Relaxed surfaces of Co2NbAl (Fm-3m)

Miller indices refer to the conventional cell with roughly a = 5.9 Å. A slab's termination, or an adsorbate's site, needn't be the most stable one. Unless it was free, the lattice is the bulk crystal's, which may come from another functional.

A (110) slab (4 Al, 8 Co and 4 Nb atoms, net moment 1.2 μB), relaxed in RPBE:
16
Lattice="4.2454 0 0 0 6.0039 0 0 0 21.1481" pbc="T T F"
Al 0 3.002 7.334
Nb 0 0 7.4
Co 2.123 1.507 7.569
Co 2.123 4.497 7.569
Al 2.123 0 9.539
Co 0 1.459 9.486
Nb 2.123 3.002 9.485
Co 0 4.545 9.486
Al 0 3.002 11.609
Nb 0 0 11.663
Co 2.123 1.543 11.662
Co 2.123 4.461 11.662
Co 0 1.495 13.579
Co 0 4.509 13.579
Nb 2.123 3.002 13.748
Al 2.123 0 13.814

A (110) slab with S added as an adsorbate (8 Al, 16 Co, 8 Nb and 1 S atoms, net moment 1.3 μB), relaxed in RPBE with the first 16 atoms held:
33
Lattice="4.2454 6.0039 0 -4.2454 6.0039 0 0 0 21.1481" pbc="T T F"
Al 0 3.002 6.084
Al 0 9.006 6.084
Nb 0 0 6.15
Nb 0 6.004 6.15
Co -2.123 4.497 6.319
Co 2.123 4.497 6.319
Co -2.123 7.511 6.319
Co 2.123 7.511 6.319
Co 0 1.459 8.236
Nb -2.123 3.002 8.235
Nb 2.123 3.002 8.235
Co 0 4.545 8.236
Co 0 7.463 8.236
Co 0 10.549 8.236
Al -2.123 6.004 8.289
Al 2.123 6.004 8.289
Al 0 3.002 10.36
Co -2.086 4.457 10.43
Co 2.086 4.457 10.43
Nb 0 6.047 10.389
Co -2.159 7.55 10.43
Co 2.159 7.55 10.43
Al 0 9.006 10.373
Nb 0 11.964 10.389
Co 0 1.409 12.329
Co 0 4.595 12.329
Co 0 7.541 12.349
Co 0 10.471 12.349
Al -2.123 6.004 12.52
Al 2.123 6.004 12.52
Nb -2.117 3.002 12.555
Nb 2.117 3.002 12.555
S 0 3.002 13.992
